Relaxed structures: I4/mcm CuAl2(110) on Imm2 Cu2GeTe3(010)

5 cells of CuAl2(110) on 4 of Cu2GeTe3(010), with [1-10] along [100]; the film is strained by +1.1% and −1.7% in the plane and +0.3% along its normal. The learned potential PET-MAD placed the film on the substrate, for up to three pairs of terminations. DFT then relaxed up to 6 Å on each side of the interface, with the rest of the substrate held and the rest of the film rigid, and the same atoms of each slab alone.

The interface (60 Al, 46 Cu, 8 Ge and 24 Te atoms), relaxed in r2SCAN+rVV10:
138
Lattice="-8.5597 0 0 -4.2799 -11.7723 0 0 0 38.4" pbc="T T F"
Te -10.706 -7.406 7.377
Te -6.427 -7.406 7.377
Te -6.427 -1.52 7.377
Te -2.147 -1.52 7.377
Cu -8.565 -6.286 8.056
Cu -4.285 -6.286 8.056
Cu -8.565 -0.4 8.056
Cu -4.285 -0.4 8.056
Ge -10.703 -8.641 9.63
Ge -6.423 -8.641 9.63
Ge -6.423 -2.755 9.63
Ge -2.143 -2.755 9.63
Te -8.562 -10.277 9.676
Te -4.283 -10.277 9.676
Te -8.562 -4.391 9.676
Te -4.283 -4.391 9.676
Cu -8.558 -11.756 11.756
Cu -4.278 -11.756 11.756
Te -10.698 -7.237 11.832
Te -6.418 -7.237 11.832
Cu -8.558 -5.87 11.756
Cu -4.278 -5.87 11.756
Te -6.418 -1.351 11.832
Te -2.139 -1.351 11.832
Cu -6.431 -8.942 13.742
Te -8.538 -4.222 13.684
Te -4.301 -4.22 13.681
Te -8.594 -10.256 13.78
Te -4.258 -10.242 13.751
Cu -10.7 -8.837 13.845
Cu -2.139 -2.919 13.859
Cu -6.419 -2.85 13.968
Ge -8.578 -5.787 15.73
Ge -4.32 -5.753 15.749
Te -6.425 -7.418 15.803
Ge -4.276 -11.706 15.93
Ge -8.56 -11.645 16.028
Te -10.753 -7.376 15.989
Te -2.125 -1.599 16.063
Te -6.433 -1.603 16.344
Te -4.123 -9.711 17.767
Te -8.723 -9.557 17.858
Te -8.641 -4.259 17.905
Te -4.128 -4.152 17.893
Cu -6.374 -8.556 18.119
Cu -2.069 -2.598 18.574
Cu -10.801 -7.65 18.729
Cu -6.656 -1.203 19.127
Al -4.914 -8.118 20.044
Al -9.326 -5.934 19.977
Al -3.432 -5.834 19.995
Al -9.351 -10.864 20.085
Al -11.958 -10.762 20.102
Al -7.663 -8.143 20.124
Al -3.418 -1.181 20.087
Al -0.643 -1.205 20.054
Al -7.629 -3.39 20.234
Al -5.108 -3.339 20.231
Al -10.652 -8.314 21.176
Al -2.066 -3.538 21.177
Al -6.352 -5.817 21.342
Al -6.362 -10.621 21.372
Al -6.366 -1.197 21.578
Cu -8.508 -9.438 22.087
Cu -4.239 -9.419 22.093
Cu -8.526 -7.07 22.146
Cu -8.54 -4.719 22.14
Cu -4.185 -4.702 22.15
Cu -4.21 -7.051 22.163
Cu -8.528 -0.005 22.231
Cu -4.198 -0.014 22.233
Cu -8.557 -2.371 22.275
Cu -4.162 -2.366 22.267
Al -10.645 -10.555 22.928
Al -6.366 -8.226 22.915
Al -10.641 -5.918 22.903
Al -6.371 -3.568 22.983
Al -2.078 -1.202 22.956
Al -7.703 -10.596 24.296
Al -5.036 -10.592 24.293
Al -9.286 -8.275 24.274
Al -3.437 -8.267 24.279
Al -7.72 -5.908 24.274
Al -5.027 -5.902 24.277
Al -9.304 -3.577 24.319
Al -3.413 -3.564 24.324
Al -7.718 -1.198 24.328
Al -5.011 -1.202 24.336
Al -10.646 -10.624 25.642
Al -6.366 -8.27 25.642
Al -10.646 -5.916 25.642
Al -6.366 -3.561 25.642
Al -2.086 -1.207 25.642
Cu -8.507 -9.446 26.421
Cu -4.227 -9.446 26.421
Cu -8.507 -7.091 26.421
Cu -4.227 -7.092 26.421
Cu -8.507 -4.737 26.421
Cu -4.227 -4.737 26.421
Cu -8.507 -2.383 26.421
Cu -4.227 -2.383 26.421
Cu -8.507 -0.029 26.421
Cu -4.227 -0.028 26.421
Al -6.364 -10.624 27.176
Al -10.644 -8.269 27.176
Al -6.364 -5.915 27.176
Al -2.084 -3.56 27.176
Al -6.364 -1.206 27.176
Al -12.009 -10.628 28.515
Al -9.287 -10.628 28.514
Al -7.729 -8.273 28.515
Al -5.007 -8.273 28.514
Al -9.287 -5.919 28.514
Al -3.45 -5.919 28.515
Al -7.73 -3.564 28.515
Al -5.007 -3.564 28.514
Al -3.45 -1.21 28.515
Al -0.728 -1.21 28.514
Al -6.364 -10.63 29.892
Al -10.644 -8.275 29.892
Al -6.364 -5.921 29.892
Al -2.084 -3.566 29.892
Al -6.364 -1.212 29.892
Cu -8.505 -9.452 30.617
Cu -4.225 -9.452 30.618
Cu -8.505 -7.097 30.618
Cu -4.225 -7.098 30.617
Cu -8.505 -4.744 30.617
Cu -4.225 -4.743 30.618
Cu -8.505 -2.388 30.618
Cu -4.225 -2.389 30.617
Cu -8.505 -0.035 30.617
Cu -4.225 -0.034 30.618
Al -10.644 -10.629 31.085
Al -6.364 -8.275 31.085
Al -10.644 -5.92 31.085
Al -6.364 -3.566 31.085
Al -2.084 -1.211 31.085

The strained slab of I4/mcm CuAl2(110) alone (60 Al and 30 Cu atoms), relaxed in r2SCAN+rVV10:
90
Lattice="-8.5597 0 0 -4.2799 -11.7723 0 0 0 25.6" pbc="T T F"
Al -12.03 -10.633 7.273
Al -9.274 -10.634 7.273
Al -7.75 -8.278 7.273
Al -4.994 -8.279 7.273
Al -9.274 -5.925 7.273
Al -3.47 -5.924 7.273
Al -7.75 -3.569 7.273
Al -4.994 -3.571 7.273
Al -3.47 -1.215 7.273
Al -0.714 -1.216 7.273
Al -6.372 -10.633 8.482
Al -10.652 -8.279 8.482
Al -6.372 -5.924 8.482
Al -2.092 -3.57 8.482
Al -6.372 -1.215 8.482
Cu -8.512 -9.456 9.435
Cu -4.232 -9.456 9.429
Cu -8.512 -7.101 9.429
Cu -4.232 -7.101 9.435
Cu -8.512 -4.747 9.435
Cu -4.232 -4.747 9.429
Cu -8.512 -2.392 9.429
Cu -4.232 -2.393 9.435
Cu -8.512 -0.038 9.435
Cu -4.232 -0.038 9.429
Al -10.652 -10.633 10.101
Al -6.372 -8.279 10.101
Al -10.652 -5.924 10.101
Al -6.372 -3.57 10.101
Al -2.092 -1.215 10.101
Al -7.713 -10.635 11.53
Al -5.03 -10.629 11.53
Al -9.309 -8.275 11.53
Al -3.434 -8.281 11.53
Al -7.713 -5.926 11.53
Al -5.03 -5.92 11.53
Al -9.309 -3.566 11.53
Al -3.433 -3.572 11.53
Al -7.713 -1.217 11.53
Al -5.03 -1.211 11.53
Al -10.651 -10.632 12.859
Al -6.371 -8.278 12.859
Al -10.651 -5.923 12.859
Al -6.371 -3.569 12.859
Al -2.091 -1.214 12.859
Cu -8.512 -9.454 13.638
Cu -4.232 -9.454 13.638
Cu -8.512 -7.099 13.638
Cu -4.232 -7.1 13.638
Cu -8.512 -4.745 13.638
Cu -4.232 -4.745 13.638
Cu -8.512 -2.39 13.638
Cu -4.232 -2.391 13.638
Cu -8.512 -0.036 13.638
Cu -4.232 -0.036 13.638
Al -6.37 -10.631 14.393
Al -10.649 -8.277 14.393
Al -6.37 -5.922 14.393
Al -2.09 -3.568 14.393
Al -6.369 -1.213 14.393
Al -12.015 -10.636 15.733
Al -9.292 -10.635 15.731
Al -7.735 -8.281 15.733
Al -5.013 -8.281 15.731
Al -9.292 -5.926 15.731
Al -3.455 -5.927 15.733
Al -7.735 -3.572 15.733
Al -5.013 -3.572 15.731
Al -3.455 -1.218 15.733
Al -0.733 -1.218 15.731
Al -6.369 -10.637 17.109
Al -10.649 -8.283 17.109
Al -6.369 -5.928 17.109
Al -2.09 -3.574 17.109
Al -6.369 -1.219 17.109
Cu -8.51 -9.46 17.834
Cu -4.23 -9.459 17.836
Cu -8.51 -7.105 17.836
Cu -4.23 -7.106 17.834
Cu -8.51 -4.751 17.834
Cu -4.23 -4.75 17.836
Cu -8.51 -2.396 17.836
Cu -4.23 -2.397 17.834
Cu -8.51 -0.042 17.834
Cu -4.23 -0.042 17.836
Al -10.649 -10.637 18.303
Al -6.369 -8.282 18.303
Al -10.649 -5.928 18.303
Al -6.369 -3.574 18.303
Al -2.09 -1.219 18.303

The interface (60 Al, 46 Cu, 8 Ge and 24 Te atoms), relaxed in r2SCAN+rVV10:
138
Lattice="-8.5597 0 0 -4.2799 -11.7723 0 0 0 38.4" pbc="T T F"
Te -10.706 -7.406 7.466
Te -6.427 -7.406 7.466
Te -6.427 -1.52 7.466
Te -2.147 -1.52 7.466
Cu -8.565 -6.286 8.146
Cu -4.285 -6.286 8.146
Cu -8.565 -0.4 8.146
Cu -4.285 -0.4 8.146
Ge -10.703 -8.641 9.72
Ge -6.423 -8.641 9.72
Ge -6.423 -2.755 9.72
Ge -2.143 -2.755 9.72
Te -8.562 -10.277 9.766
Te -4.283 -10.277 9.766
Te -8.562 -4.391 9.766
Te -4.283 -4.391 9.766
Cu -8.558 -11.756 11.846
Cu -4.278 -11.756 11.846
Cu -8.558 -5.87 11.846
Cu -4.278 -5.87 11.846
Te -10.698 -7.237 11.922
Te -6.418 -7.237 11.922
Te -6.418 -1.351 11.922
Te -2.139 -1.351 11.922
Te -8.555 -10.181 13.815
Te -4.257 -10.169 13.813
Te -8.529 -4.224 13.751
Te -4.254 -4.225 13.755
Cu -6.408 -8.831 13.922
Cu -10.682 -8.802 13.975
Cu -6.391 -2.869 13.992
Cu -2.108 -2.886 14.006
Ge -8.538 -5.81 15.787
Ge -4.326 -5.786 15.806
Ge -8.551 -11.634 15.973
Ge -4.226 -11.618 15.968
Te -6.424 -7.436 16.076
Te -10.719 -7.35 16.236
Te -6.377 -1.533 16.198
Te -2.084 -1.49 16.253
Te -8.493 -4.007 17.728
Te -4.102 -4.004 17.735
Te -8.714 -9.682 17.798
Te -4.251 -9.737 17.897
Cu -6.494 -8.695 18.782
Cu -10.419 -6.566 18.893
Cu -1.982 -1.652 18.92
Cu -6.255 -4.102 19.044
Al -6.01 -1.67 19.744
Al -5.96 -11.135 19.762
Al -6.027 -6.474 19.834
Al -1.752 -4.067 19.778
Al -10.299 -8.822 19.913
Cu -3.876 -5.274 20.204
Cu -8.157 -5.26 20.319
Cu -8.097 -9.985 20.394
Cu -8.181 -7.602 20.375
Cu -3.871 -7.62 20.372
Cu -8.104 -2.891 20.419
Cu -3.87 -2.884 20.396
Cu -8.153 -0.571 20.426
Cu -3.848 -0.562 20.361
Cu -3.796 -9.999 20.476
Al -10.245 -11.191 21.21
Al -5.987 -8.812 21.274
Al -10.285 -6.388 21.27
Al -1.695 -1.74 21.295
Al -5.974 -4.067 21.401
Al -7.39 -11.158 22.52
Al -4.687 -11.14 22.524
Al -11.645 -8.777 22.54
Al -8.938 -8.785 22.509
Al -7.382 -6.455 22.508
Al -4.65 -6.429 22.473
Al -8.952 -4.074 22.504
Al -3.124 -4.093 22.489
Al -4.651 -1.701 22.515
Al -7.367 -1.736 22.555
Al -10.31 -11.13 23.867
Al -6.04 -8.801 23.904
Al -10.32 -6.413 23.912
Al -6.045 -4.07 23.986
Al -1.749 -1.724 23.961
Cu -8.182 -9.968 24.642
Cu -3.895 -9.959 24.645
Cu -8.179 -7.611 24.643
Cu -3.905 -7.6 24.638
Cu -8.176 -5.257 24.635
Cu -3.891 -5.247 24.635
Cu -3.895 -2.897 24.648
Cu -8.162 -0.539 24.646
Cu -8.187 -2.9 24.667
Cu -3.896 -0.545 24.656
Al -6.038 -11.137 25.453
Al -10.318 -8.782 25.453
Al -6.038 -6.428 25.453
Al -1.759 -4.073 25.453
Al -6.038 -1.719 25.453
Al -11.661 -11.139 26.774
Al -8.977 -11.139 26.774
Al -7.381 -8.785 26.774
Al -4.697 -8.784 26.774
Al -8.977 -6.43 26.774
Al -3.101 -6.43 26.774
Al -7.381 -4.076 26.774
Al -4.697 -4.075 26.774
Al -8.977 -1.721 26.774
Al -3.101 -1.721 26.774
Al -6.041 -11.143 28.174
Al -10.321 -8.788 28.174
Al -6.041 -6.434 28.174
Al -1.761 -4.08 28.174
Al -6.041 -1.725 28.174
Cu -8.179 -9.962 28.87
Cu -3.902 -9.963 28.871
Cu -8.182 -7.609 28.871
Cu -3.899 -7.608 28.87
Cu -8.179 -5.253 28.87
Cu -3.902 -5.254 28.871
Cu -8.182 -2.9 28.871
Cu -3.899 -2.899 28.87
Cu -8.179 -0.544 28.87
Cu -3.902 -0.545 28.871
Al -10.319 -11.14 29.801
Al -6.039 -8.786 29.801
Al -10.319 -6.431 29.801
Al -6.039 -4.077 29.801
Al -1.76 -1.722 29.801
Al -7.419 -11.14 31.013
Al -4.664 -11.144 31.016
Al -11.699 -8.786 31.013
Al -8.944 -8.79 31.016
Al -7.419 -6.431 31.013
Al -4.664 -6.435 31.016
Al -8.944 -4.081 31.016
Al -3.139 -4.077 31.013
Al -7.419 -1.722 31.013
Al -4.664 -1.726 31.016

The strained slab of I4/mcm CuAl2(110) alone (60 Al and 30 Cu atoms), relaxed in r2SCAN+rVV10:
90
Lattice="-8.5597 0 0 -4.2799 -11.7723 0 0 0 25.6" pbc="T T F"
Al -6.021 -11.12 7.157
Al -10.301 -8.765 7.157
Al -6.021 -6.411 7.157
Al -1.742 -4.056 7.157
Al -6.021 -1.702 7.157
Cu -8.161 -9.942 7.722
Cu -3.882 -9.942 7.716
Cu -8.161 -7.588 7.716
Cu -3.882 -7.588 7.722
Cu -8.162 -5.234 7.722
Cu -3.882 -5.234 7.716
Cu -8.161 -2.879 7.716
Cu -3.882 -2.879 7.722
Cu -8.161 -0.525 7.722
Cu -3.882 -0.525 7.716
Al -10.301 -11.12 8.447
Al -6.021 -8.765 8.447
Al -10.301 -6.411 8.447
Al -6.021 -4.056 8.447
Al -1.742 -1.702 8.447
Al -7.377 -11.127 9.827
Al -4.666 -11.112 9.827
Al -11.657 -8.772 9.827
Al -8.946 -8.757 9.827
Al -7.377 -6.418 9.828
Al -4.666 -6.403 9.827
Al -3.097 -4.063 9.827
Al -8.946 -4.048 9.827
Al -7.377 -1.709 9.827
Al -4.666 -1.694 9.827
Al -10.302 -11.119 11.152
Al -6.022 -8.764 11.152
Al -10.302 -6.41 11.152
Al -6.022 -4.055 11.152
Al -1.742 -1.701 11.152
Cu -8.162 -9.942 11.945
Cu -3.882 -7.587 11.945
Cu -8.162 -5.233 11.945
Cu -3.882 -2.878 11.945
Cu -8.162 -0.524 11.945
Cu -3.882 -9.942 11.95
Cu -8.162 -7.587 11.95
Cu -3.882 -5.233 11.95
Cu -8.162 -2.878 11.95
Cu -3.882 -0.524 11.95
Al -6.022 -11.118 12.739
Al -10.302 -8.763 12.739
Al -6.022 -6.409 12.739
Al -1.742 -4.054 12.739
Al -6.022 -1.7 12.739
Al -11.644 -11.12 14.061
Al -8.96 -11.12 14.06
Al -7.364 -8.766 14.061
Al -4.68 -8.765 14.06
Al -8.96 -6.411 14.06
Al -3.084 -6.411 14.061
Al -7.364 -4.057 14.061
Al -4.68 -4.056 14.06
Al -8.96 -1.702 14.06
Al -3.084 -1.702 14.061
Al -6.024 -11.124 15.46
Al -10.304 -8.77 15.46
Al -6.024 -6.415 15.46
Al -1.744 -4.061 15.46
Al -6.024 -1.706 15.46
Cu -8.162 -9.943 16.156
Cu -3.886 -9.944 16.157
Cu -8.165 -7.59 16.157
Cu -3.882 -7.589 16.156
Cu -8.162 -5.234 16.156
Cu -3.886 -5.235 16.157
Cu -8.165 -2.881 16.157
Cu -3.882 -2.88 16.156
Cu -8.162 -0.525 16.156
Cu -3.886 -0.526 16.157
Al -10.303 -11.121 17.087
Al -6.023 -8.767 17.087
Al -10.303 -6.412 17.087
Al -6.023 -4.058 17.087
Al -1.743 -1.704 17.087
Al -7.403 -11.121 18.299
Al -4.648 -11.125 18.302
Al -11.682 -8.767 18.299
Al -8.928 -8.771 18.302
Al -7.403 -6.412 18.299
Al -4.648 -6.416 18.302
Al -8.928 -4.062 18.302
Al -3.123 -4.058 18.299
Al -7.403 -1.704 18.299
Al -4.648 -1.707 18.302
